Relaxed crystal structures

Hg2Cd2TeS3 (Cmm2), relaxed in r2SCAN+rVV10:
{"group": "Cmm2", "cell": {"a": 8.575, "b": 8.526, "c": 6.012}, "sites": [["Te", "2a", 0, 0, 0], ["S", "2b", 0, 0.5, -0.0154], ["S", "4c", 0.25, 0.25, 0.4845], ["Cd", "4d", 0.2708, 0, 0.2525], ["Hg", "4e", 0, 0.2567, 0.7237]]}

Hg4CdTeS4 (I-4), relaxed in r2SCAN+rVV10:
{"group": "I-4", "cell": {"a": 9.479, "c": 6.023}, "sites": [["Te", "2a", 0, 0, 0], ["Cd", "2c", 0, 0.5, 0.25], ["Hg", "8g", 0.2073, 0.8904, 0.2819], ["S", "8g", 0.1904, 0.4008, -0.0036]]}

MgHg4TeSe4 (I-4), relaxed in r2SCAN+rVV10:
{"group": "I-4", "cell": {"a": 9.752, "c": 6.184}, "sites": [["Te", "2a", 0, 0, 0], ["Mg", "2c", 0, 0.5, 0.25], ["Hg", "8g", 0.2054, 0.895, 0.2704], ["Se", "8g", 0.1897, 0.4022, 0.0049]]}

Hg5TeS4 (I-4), relaxed in r2SCAN+rVV10:
{"group": "I-4", "cell": {"a": 9.492, "c": 6.036}, "sites": [["Te", "2a", 0, 0, 0], ["Hg", "2c", 0, 0.5, 0.25], ["Hg", "8g", 0.2068, 0.8895, 0.2811], ["S", "8g", 0.1916, 0.4007, -0.0062]]}

RbIn3As2Te2 (I-4m2), relaxed in r2SCAN+rVV10:
{"group": "I-4m2", "cell": {"a": 4.351, "c": 27.583}, "sites": [["In", "2a", 0, 0, 0], ["As", "4f", 0, 0.5, 0.0544], ["In", "4e", 0, 0, 0.6088], ["Te", "4f", 0, 0.5, 0.8274], ["Rb", "2c", 0, 0.5, 0.25]]}

RbIn9As8Te2 (I-4m2), relaxed in r2SCAN+rVV10:
{"group": "I-4m2", "cell": {"a": 4.322, "c": 64.012}, "sites": [["In", "2a", 0, 0, 0], ["As", "4f", 0, 0.5, 0.0236], ["In", "4e", 0, 0, 0.5472], ["As", "4f", 0, 0.5, 0.9292], ["In", "4e", 0, 0, 0.0944], ["As", "4f", 0, 0.5, 0.1181], ["In", "4e", 0, 0, 0.6417], ["As", "4f", 0, 0.5, 0.8347], ["In", "4e", 0, 0, 0.1889], ["Te", "4f", 0, 0.5, 0.2165], ["Rb", "2d", 0, 0.5, 0.75]]}

KIn9As8Te2 (I-4m2), relaxed in r2SCAN+rVV10:
{"group": "I-4m2", "cell": {"a": 4.313, "c": 63.721}, "sites": [["In", "2a", 0, 0, 0], ["As", "4f", 0, 0.5, 0.0238], ["In", "4e", 0, 0, 0.5476], ["As", "4f", 0, 0.5, 0.9287], ["In", "4e", 0, 0, 0.0951], ["As", "4f", 0, 0.5, 0.1189], ["In", "4e", 0, 0, 0.6427], ["As", "4f", 0, 0.5, 0.8335], ["In", "4e", 0, 0, 0.1902], ["Te", "4f", 0, 0.5, 0.2182], ["K", "2d", 0, 0.5, 0.75]]}

RbIn9As8Te2 (P-4m2), relaxed in r2SCAN+rVV10:
{"group": "P-4m2", "cell": {"a": 4.32, "c": 64.084}, "sites": [["In", "1a", 0, 0, 0], ["As", "2g", 0, 0.5, 0.0236], ["In", "2f", 0.5, 0.5, 0.0472], ["As", "2g", 0, 0.5, 0.9292], ["In", "2e", 0, 0, 0.0944], ["As", "2g", 0, 0.5, 0.118], ["In", "2f", 0.5, 0.5, 0.1416], ["As", "2g", 0, 0.5, 0.8348], ["In", "2e", 0, 0, 0.1889], ["As", "2g", 0, 0.5, 0.2125], ["In", "2f", 0.5, 0.5, 0.2361], ["As", "2g", 0, 0.5, 0.7403], ["In", "2e", 0, 0, 0.2833], ["As", "2g", 0, 0.5, 0.3069], ["In", "2f", 0.5, 0.5, 0.3305], ["As", "2g", 0, 0.5, 0.6459], ["In", "2e", 0, 0, 0.3777], ["Te", "2g", 0, 0.5, 0.4054], ["Rb", "2g", 0, 0.5, 0.5612], ["Te", "2g", 0, 0.5, 0.4724], ["In", "1c", 0.5, 0.5, 0.5]]}

RbIn9As8Te2 (P42/mmc), relaxed in r2SCAN+rVV10:
{"group": "P4_2/mmc", "cell": {"a": 4.32, "c": 64.102}, "sites": [["In", "2e", 0, 0, 0.25], ["As", "4i", 0, 0.5, 0.2736], ["In", "4h", 0.5, 0.5, 0.2972], ["As", "4i", 0, 0.5, 0.1792], ["In", "4g", 0, 0, 0.3444], ["As", "4i", 0, 0.5, 0.368], ["In", "4h", 0.5, 0.5, 0.3916], ["As", "4i", 0, 0.5, 0.0848], ["In", "4g", 0, 0, 0.4388], ["Te", "4i", 0, 0.5, 0.4664], ["Rb", "2c", 0, 0.5, 0]]}

RbIn9As8Te2 (R3m), relaxed in r2SCAN+rVV10:
{"group": "R3m", "cell": {"a": 4.324, "c": 112.584}, "sites": [["Te", "3a", 0, 0, 0], ["In", "3a", 0, 0, 0.0243], ["In", "3a", 0, 0, 0.3888], ["In", "3a", 0, 0, 0.7532], ["In", "3a", 0, 0, 0.1177], ["In", "3a", 0, 0, 0.4821], ["In", "3a", 0, 0, 0.8465], ["In", "3a", 0, 0, 0.211], ["In", "3a", 0, 0, 0.5755], ["In", "3a", 0, 0, 0.9403], ["As", "3a", 0, 0, 0.3655], ["As", "3a", 0, 0, 0.7299], ["As", "3a", 0, 0, 0.0944], ["As", "3a", 0, 0, 0.4588], ["As", "3a", 0, 0, 0.8232], ["As", "3a", 0, 0, 0.1877], ["As", "3a", 0, 0, 0.5522], ["As", "3a", 0, 0, 0.9168], ["Te", "3a", 0, 0, 0.2865], ["Rb", "3a", 0, 0, 0.6458]]}
